Relaxed structures from a DFT study of Sb on N's site in GaN (P63mc)

They can include metastable forms and reference structures, such as a clean host or a free molecule. Learned potentials proposed many of the starting structures, and made any amorphous part.

A periodic cell (Ga150N149Sb, charge +1, net moment 1 μB), relaxed in r2SCAN:
300
Lattice="15.919 0 0 -7.9595 13.7863 0 0 0 15.5531" pbc="T T T"
Ga 0.001 1.818 0.001
Ga 3.178 1.838 0.003
Ga 12.741 1.838 0.003
Ga 6.369 1.856 -0.002
Ga -1.627 4.507 0.006
Ga 1.624 4.512 0.006
Ga 7.959 4.601 0
Ga -3.177 7.339 0.013
Ga 3.174 7.343 0.013
Ga 6.369 7.347 0
Ga 9.548 7.346 0
Ga -4.847 10.12 0.006
Ga 4.844 10.121 0.006
Ga 7.959 10.113 0.003
Ga -6.379 12.871 0.002
Ga 0.002 12.893 0.011
Ga 6.38 12.871 0.002
Ga -3.239 12.953 0.007
Ga 3.241 12.955 0.007
Ga -0.008 6.961 0.158
Ga -1.935 10.362 0.188
Ga 1.925 10.366 0.184
N 0.001 1.829 1.954
N 3.181 1.834 1.954
N 6.365 1.843 1.952
N 9.554 1.843 1.952
N 12.739 1.834 1.955
N -1.597 4.575 1.96
N 1.597 4.575 1.96
N 4.775 4.594 1.951
N 7.959 4.598 1.953
N 11.144 4.594 1.951
N -3.18 7.351 1.966
N 3.179 7.352 1.966
N 6.368 7.354 1.952
N 9.55 7.353 1.952
N -4.785 10.11 1.956
N 4.786 10.111 1.957
N 7.96 10.111 1.952
N -6.369 12.865 1.953
N -3.191 12.88 1.96
N 0.001 12.872 1.966
N 3.193 12.881 1.96
N 6.371 12.866 1.953
N -0.001 7.275 2.064
N -1.647 10.149 2.061
N 1.648 10.15 2.062
Ga 1.591 0.916 2.598
Ga 4.773 0.933 2.603
Ga 7.96 0.938 2.594
Ga 11.146 0.934 2.603
Ga 14.328 0.916 2.598
Ga 0 3.662 2.599
Ga 3.192 3.666 2.601
Ga 6.369 3.681 2.594
Ga 9.55 3.681 2.594
Ga 12.727 3.666 2.602
Ga -1.622 6.396 2.648
Ga 1.621 6.397 2.647
Ga 4.783 6.428 2.593
Ga 7.959 6.433 2.594
Ga 11.135 6.427 2.593
Ga -3.224 9.171 2.647
Ga 0.002 9.179 2.572
Ga 3.224 9.174 2.646
Ga 6.378 9.187 2.6
Ga 9.541 9.186 2.6
Ga 7.96 11.948 2.598
Ga -4.782 11.952 2.601
Ga 4.783 11.953 2.6
Ga -1.597 12.001 2.655
Ga 1.599 12.001 2.655
N 1.593 0.917 4.548
N 4.776 0.924 4.55
N 7.96 0.93 4.544
N 11.143 0.924 4.55
N 14.327 0.917 4.548
N 0 3.67 4.548
N 3.189 3.672 4.549
N 6.369 3.678 4.545
N 9.55 3.678 4.545
N 12.73 3.672 4.549
N 4.783 6.43 4.543
N 7.959 6.434 4.545
N 11.136 6.429 4.543
N 0 9.189 4.532
N 6.372 9.189 4.547
N 9.548 9.189 4.547
N -4.777 11.949 4.547
N 4.778 11.949 4.547
N 7.96 11.946 4.547
N -1.606 6.421 4.581
N 1.606 6.421 4.581
N -3.197 9.184 4.578
N 3.197 9.184 4.578
N -1.593 11.965 4.583
N 1.593 11.966 4.584
Ga 0 1.832 5.188
Ga 3.183 1.837 5.19
Ga 6.368 1.845 5.189
Ga 9.552 1.845 5.189
Ga 12.737 1.837 5.191
Ga -1.594 4.576 5.194
Ga 1.594 4.577 5.194
Ga 4.779 4.594 5.188
Ga 7.959 4.597 5.187
Ga 11.14 4.593 5.189
Ga -3.2 7.341 5.198
Ga 0 7.347 5.18
Ga 3.2 7.342 5.198
Ga 6.371 7.351 5.188
Ga 9.548 7.35 5.188
Ga -4.79 10.115 5.195
Ga -1.592 10.11 5.182
Ga 1.593 10.11 5.182
Ga 4.79 10.115 5.194
Ga 7.96 10.11 5.19
Ga -6.371 12.868 5.189
Ga -3.197 12.878 5.196
Ga 0 12.891 5.202
Ga 3.198 12.878 5.196
Ga 6.371 12.868 5.189
N 0 1.833 7.138
N 3.183 1.837 7.14
N 6.367 1.841 7.14
N 9.552 1.841 7.14
N 12.737 1.837 7.14
N -1.593 4.579 7.137
N 1.593 4.58 7.137
N 4.777 4.595 7.139
N 7.96 4.596 7.138
N 11.142 4.594 7.139
N -3.196 7.345 7.136
N 0 7.348 7.135
N 3.196 7.345 7.135
N 6.369 7.352 7.139
N 9.55 7.352 7.139
N -4.787 10.115 7.138
N -1.595 10.112 7.136
N 1.595 10.112 7.136
N 4.788 10.115 7.137
N 7.96 10.11 7.139
N -6.37 12.867 7.138
N -3.195 12.875 7.139
N 0 12.883 7.138
N 3.196 12.875 7.139
N 6.37 12.867 7.138
Ga -1.605 6.42 7.747
Ga 1.605 6.42 7.747
Ga -3.2 9.184 7.749
Ga 3.2 9.184 7.749
Ga -1.595 11.966 7.749
Ga 1.596 11.966 7.749
Ga 1.591 0.917 7.777
Ga 4.775 0.925 7.779
Ga 7.96 0.93 7.784
Ga 11.144 0.925 7.779
Ga 14.328 0.917 7.777
Ga 0 3.668 7.778
Ga 3.188 3.672 7.779
Ga 6.369 3.678 7.779
Ga 9.55 3.678 7.779
Ga 12.731 3.672 7.779
Ga 4.783 6.429 7.783
Ga 7.959 6.433 7.779
Ga 11.136 6.429 7.783
Ga 0 9.189 7.759
Ga 6.372 9.189 7.779
Ga 9.547 9.189 7.779
Ga 7.96 11.948 7.778
Ga -4.781 11.95 7.779
Ga 4.782 11.951 7.779
N 1.592 0.917 9.729
N 4.776 0.926 9.73
N 7.96 0.926 9.735
N 11.143 0.926 9.729
N 14.328 0.917 9.729
N 0 3.672 9.728
N 3.189 3.672 9.729
N 6.369 3.679 9.731
N 9.55 3.679 9.731
N 12.73 3.672 9.729
N -1.619 6.411 9.689
N 1.619 6.411 9.689
N 4.779 6.432 9.734
N 7.959 6.434 9.731
N 11.14 6.432 9.735
N -3.212 9.178 9.694
N 0 9.189 9.73
N 3.213 9.178 9.693
N 6.373 9.188 9.731
N 9.547 9.188 9.731
N -4.777 11.948 9.73
N 4.778 11.949 9.73
N 7.96 11.948 9.73
N -1.595 11.981 9.693
N 1.596 11.981 9.693
Ga 0 7.284 10.254
Ga -1.644 10.142 10.255
Ga 1.646 10.143 10.255
Ga 0 1.834 10.367
Ga 3.182 1.837 10.365
Ga 6.367 1.843 10.369
Ga 9.552 1.843 10.37
Ga 12.737 1.837 10.365
Ga -1.596 4.583 10.361
Ga 1.596 4.583 10.361
Ga 4.777 4.594 10.37
Ga 7.959 4.597 10.368
Ga 11.142 4.594 10.37
Ga -3.185 7.349 10.358
Ga 3.185 7.35 10.358
Ga 6.369 7.351 10.369
Ga 9.549 7.351 10.369
Ga -4.785 10.11 10.361
Ga 4.786 10.11 10.362
Ga 7.96 10.111 10.366
Ga -6.369 12.868 10.367
Ga -3.19 12.878 10.361
Ga 0 12.873 10.358
Ga 3.19 12.878 10.361
Ga 6.37 12.868 10.367
N -0.001 7.267 12.182
N -1.657 10.153 12.189
N 1.658 10.154 12.188
N 0 1.831 12.32
N 3.181 1.836 12.316
N 6.369 1.842 12.323
N 9.55 1.841 12.323
N 12.739 1.836 12.315
N -1.594 4.581 12.314
N 1.594 4.581 12.314
N 4.775 4.599 12.323
N 7.959 4.598 12.321
N 11.144 4.598 12.323
N -3.172 7.357 12.323
N 3.172 7.358 12.323
N 6.365 7.352 12.323
N 9.553 7.351 12.323
N -4.782 10.112 12.319
N 4.782 10.112 12.319
N 7.96 10.111 12.319
N -6.369 12.866 12.321
N -3.191 12.877 12.315
N 0 12.863 12.323
N 3.192 12.877 12.315
N 6.37 12.866 12.321
Ga 0.001 9.184 12.434
Ga -1.583 6.417 12.944
Ga 1.582 6.418 12.943
Ga -3.182 9.201 12.933
Ga 3.182 9.202 12.934
Ga 9.547 9.189 12.95
Ga -1.603 11.952 12.938
Ga 1.604 11.953 12.94
Ga 1.592 0.917 12.957
Ga 4.774 0.929 12.95
Ga 7.96 0.923 12.96
Ga 11.146 0.929 12.951
Ga 14.327 0.917 12.957
Ga 0 3.667 12.955
Ga 3.187 3.67 12.952
Ga 6.369 3.681 12.959
Ga 9.55 3.681 12.959
Ga 12.732 3.67 12.952
Ga 4.77 6.436 12.961
Ga 7.959 6.433 12.959
Ga 11.148 6.436 12.961
Ga 6.372 9.189 12.95
Ga 7.96 11.947 12.956
Ga -4.779 11.952 12.954
Ga 4.779 11.952 12.954
Sb 0.001 9.187 14.835
N 1.594 0.914 14.912
N 7.959 0.934 14.916
N 14.326 0.914 14.912
N 4.768 0.961 14.904
N 11.152 0.963 14.904
N 12.708 3.649 14.904
N 0 3.651 14.915
N 3.209 3.651 14.905
N 6.37 3.688 14.912
N 9.547 3.687 14.912
N -1.644 6.319 14.912
N 1.636 6.328 14.912
N 4.77 6.44 14.917
N 7.958 6.435 14.912
N 11.146 6.439 14.917
N -3.235 9.201 14.913
N 3.234 9.203 14.913
N 6.387 9.183 14.906
N 9.531 9.182 14.905
N 7.96 11.944 14.912
N -4.783 11.954 14.916
N 4.785 11.956 14.916
N -1.649 12.056 14.91
N 1.654 12.065 14.91
Ga 9.551 1.855 15.551
Ga 4.779 4.597 15.551
Ga 11.139 4.596 15.551

A periodic cell (Ga150N149Sb), relaxed in r2SCAN:
300
Lattice="15.919 0 0 -7.9595 13.7863 0 0 0 15.5531" pbc="T T T"
Ga -0.001 1.824 0.002
Ga 3.18 1.836 0.004
Ga 12.738 1.836 0.004
Ga -1.63 4.514 0.005
Ga 1.629 4.514 0.005
Ga 7.959 4.595 0
Ga -3.181 7.355 0.004
Ga 3.18 7.355 0.004
Ga -4.866 10.118 0.005
Ga 4.865 10.118 0.005
Ga 7.959 10.114 0.004
Ga -6.381 12.875 0.002
Ga -3.237 12.941 0.005
Ga -0.001 12.863 0.004
Ga 3.235 12.941 0.005
Ga 6.38 12.875 0.002
Ga -0.001 6.974 0.142
Ga -1.921 10.299 0.142
Ga 1.919 10.299 0.142
N -0.001 1.832 1.955
N 3.18 1.836 1.956
N 6.365 1.84 1.952
N 9.553 1.84 1.952
N 12.738 1.836 1.956
N -1.6 4.575 1.962
N 1.598 4.575 1.962
N 4.776 4.593 1.952
N 7.959 4.595 1.954
N 11.142 4.593 1.952
N -3.184 7.353 1.964
N 3.182 7.353 1.964
N 6.37 7.353 1.952
N 9.548 7.353 1.952
N -4.797 10.114 1.962
N 4.796 10.114 1.962
N 7.959 10.114 1.956
N -6.373 12.87 1.955
N -3.198 12.884 1.962
N -0.001 12.867 1.964
N 3.197 12.884 1.962
N 6.372 12.87 1.955
N -0.001 7.274 2.06
N -1.661 10.15 2.06
N 1.66 10.15 2.06
Ga -0.001 9.191 2.545
Ga 1.59 0.918 2.598
Ga 4.772 0.931 2.601
Ga 7.959 0.927 2.589
Ga 11.146 0.931 2.601
Ga 14.328 0.918 2.598
Ga -0.001 3.667 2.598
Ga 3.192 3.668 2.601
Ga 6.369 3.677 2.593
Ga 9.549 3.677 2.593
Ga 12.726 3.668 2.601
Ga -1.622 6.404 2.639
Ga 1.62 6.404 2.639
Ga 4.782 6.43 2.589
Ga 7.959 6.432 2.593
Ga 11.136 6.43 2.589
Ga -3.225 9.181 2.639
Ga 3.224 9.181 2.639
Ga 6.379 9.188 2.601
Ga 9.539 9.188 2.601
Ga 7.959 11.95 2.598
Ga -4.784 11.953 2.598
Ga -1.604 11.988 2.639
Ga 1.603 11.988 2.639
Ga 4.783 11.953 2.598
N 1.592 0.919 4.549
N 7.959 0.929 4.542
N 14.326 0.919 4.549
N -0.001 3.672 4.548
N 6.368 3.677 4.546
N 9.549 3.677 4.546
N 4.784 6.429 4.542
N 7.959 6.432 4.546
N 11.134 6.429 4.542
N -0.001 9.191 4.522
N 7.959 11.948 4.549
N -4.78 11.95 4.548
N 4.779 11.95 4.548
N 4.775 0.926 4.55
N 11.143 0.926 4.55
N 3.189 3.673 4.55
N 12.729 3.673 4.55
N -1.608 6.422 4.578
N 1.606 6.422 4.578
N -3.202 9.184 4.578
N 3.201 9.184 4.578
N 6.373 9.188 4.55
N 9.545 9.188 4.55
N -1.595 11.967 4.578
N 1.594 11.967 4.578
Ga -0.001 1.835 5.189
Ga 3.183 1.838 5.19
Ga 6.368 1.842 5.187
Ga 9.55 1.842 5.187
Ga 12.735 1.838 5.19
Ga -1.595 4.581 5.192
Ga 1.594 4.581 5.192
Ga 4.779 4.594 5.187
Ga 7.959 4.595 5.186
Ga 11.139 4.594 5.187
Ga -3.201 7.343 5.194
Ga 3.2 7.343 5.194
Ga -0.001 7.353 5.17
Ga 6.37 7.35 5.187
Ga 9.548 7.35 5.187
Ga -4.79 10.115 5.192
Ga -1.593 10.11 5.17
Ga 1.591 10.11 5.17
Ga 4.789 10.115 5.192
Ga 7.959 10.111 5.19
Ga -6.371 12.869 5.189
Ga -3.196 12.877 5.192
Ga -0.001 12.887 5.194
Ga 3.195 12.877 5.192
Ga 6.37 12.869 5.189
N -0.001 1.835 7.139
N 3.182 1.838 7.14
N 6.367 1.84 7.14
N 9.551 1.84 7.14
N 12.736 1.838 7.14
N -1.594 4.581 7.136
N 1.592 4.581 7.136
N 4.777 4.594 7.14
N 7.959 4.595 7.139
N 11.141 4.594 7.14
N -3.198 7.345 7.133
N -0.001 7.348 7.128
N 3.196 7.345 7.133
N 6.369 7.352 7.14
N 9.549 7.352 7.14
N -4.789 10.116 7.136
N -1.596 10.112 7.128
N 1.595 10.112 7.128
N 4.788 10.116 7.136
N 7.959 10.111 7.14
N -6.371 12.869 7.139
N -3.196 12.875 7.136
N -0.001 12.882 7.133
N 3.195 12.875 7.136
N 6.37 12.869 7.139
Ga -1.605 6.424 7.746
Ga 1.603 6.424 7.746
Ga -3.199 9.186 7.746
Ga 3.198 9.186 7.746
Ga -1.595 11.964 7.746
Ga 1.594 11.964 7.746
Ga 1.591 0.919 7.778
Ga 4.774 0.923 7.779
Ga 7.959 0.926 7.784
Ga 11.143 0.923 7.779
Ga 14.327 0.919 7.778
Ga -0.001 3.671 7.778
Ga 3.187 3.674 7.779
Ga 6.368 3.677 7.78
Ga 9.55 3.677 7.78
Ga 12.731 3.674 7.779
Ga 4.781 6.43 7.784
Ga 7.959 6.433 7.78
Ga 11.136 6.43 7.784
Ga -0.001 9.191 7.753
Ga 6.371 9.189 7.779
Ga 9.547 9.189 7.779
Ga 7.959 11.949 7.778
Ga -4.781 11.951 7.778
Ga 4.78 11.951 7.778
N 1.591 0.919 9.729
N 4.775 0.925 9.729
N 7.959 0.923 9.734
N 11.143 0.925 9.729
N 14.327 0.919 9.729
N -0.001 3.674 9.728
N 3.188 3.673 9.729
N 6.368 3.677 9.731
N 9.55 3.677 9.731
N 12.729 3.673 9.729
N -1.618 6.414 9.688
N 1.617 6.414 9.688
N 4.779 6.432 9.734
N 7.959 6.432 9.731
N 11.139 6.432 9.734
N -3.214 9.178 9.688
N -0.001 9.191 9.718
N 3.213 9.178 9.688
N 6.372 9.188 9.729
N 9.545 9.188 9.729
N -4.779 11.949 9.728
N 4.777 11.949 9.728
N 7.959 11.949 9.729
N -1.596 11.98 9.688
N 1.595 11.98 9.688
Ga -0.001 7.294 10.26
Ga -1.644 10.14 10.26
Ga 1.643 10.14 10.259
Ga -0.001 1.837 10.369
Ga 3.182 1.838 10.367
Ga 6.367 1.84 10.371
Ga 9.551 1.84 10.371
Ga 12.736 1.838 10.367
Ga -1.597 4.588 10.363
Ga 1.595 4.588 10.363
Ga 4.777 4.595 10.371
Ga 7.959 4.595 10.37
Ga 11.141 4.595 10.371
Ga -3.184 7.353 10.361
Ga 3.183 7.353 10.361
Ga 6.368 7.352 10.371
Ga 9.549 7.352 10.371
Ga -4.785 10.11 10.363
Ga 4.784 10.11 10.363
Ga 7.959 10.111 10.367
Ga -6.37 12.868 10.369
Ga -3.189 12.875 10.363
Ga -0.001 12.867 10.361
Ga 3.188 12.875 10.363
Ga 6.368 12.868 10.369
N -0.001 7.27 12.182
N -1.664 10.151 12.182
N 1.663 10.151 12.182
N -0.001 1.834 12.32
N 3.18 1.837 12.316
N 6.369 1.838 12.324
N 9.549 1.838 12.324
N 12.737 1.837 12.316
N -1.595 4.584 12.314
N 1.594 4.584 12.314
N 4.776 4.597 12.324
N 7.959 4.595 12.321
N 11.142 4.597 12.324
N -3.175 7.358 12.323
N 3.174 7.358 12.323
N 6.366 7.351 12.324
N 9.552 7.351 12.324
N -4.788 10.114 12.314
N 4.787 10.114 12.314
N 7.959 10.113 12.316
N -6.372 12.869 12.32
N -3.193 12.876 12.314
N -0.001 12.857 12.323
N 3.192 12.876 12.314
N 6.37 12.869 12.32
Ga -0.001 9.191 12.476
Ga 1.591 0.919 12.958
Ga 4.772 0.924 12.955
Ga 7.959 0.913 12.964
Ga 11.146 0.924 12.955
Ga 14.326 0.919 12.958
Ga -0.001 3.672 12.957
Ga 3.186 3.671 12.955
Ga 6.368 3.677 12.962
Ga 9.549 3.677 12.962
Ga 12.732 3.671 12.955
Ga -1.582 6.425 12.951
Ga 1.581 6.425 12.951
Ga 4.77 6.437 12.964
Ga 7.959 6.432 12.962
Ga 11.148 6.437 12.964
Ga -3.187 9.204 12.951
Ga 3.186 9.204 12.951
Ga 6.373 9.191 12.955
Ga 9.545 9.191 12.955
Ga -1.605 11.944 12.951
Ga 1.604 11.944 12.951
Ga 7.959 11.948 12.958
Ga -4.781 11.951 12.957
Ga 4.779 11.951 12.957
N 1.591 0.919 14.913
N 7.959 0.922 14.918
N 14.327 0.919 14.913
N 4.763 0.959 14.906
N 11.154 0.959 14.906
N 3.211 3.646 14.906
N 12.706 3.646 14.906
N -0.001 3.654 14.917
N 6.372 3.679 14.914
N 9.546 3.679 14.914
N -1.649 6.317 14.913
N 1.648 6.317 14.913
N 4.777 6.432 14.918
N 7.959 6.428 14.914
N 11.141 6.432 14.918
N -3.314 9.2 14.913
Sb -0.001 9.191 14.856
N 3.313 9.2 14.913
N 6.407 9.181 14.906
N 9.511 9.181 14.906
N 7.959 11.949 14.913
N -4.796 11.959 14.917
N 4.795 11.959 14.917
N -1.665 12.056 14.913
N 1.664 12.056 14.913
Ga 6.368 1.844 15.55
Ga 9.549 1.844 15.55
Ga 4.781 4.594 15.55
Ga 11.137 4.594 15.55
Ga 6.371 7.349 15.55
Ga 9.547 7.349 15.55
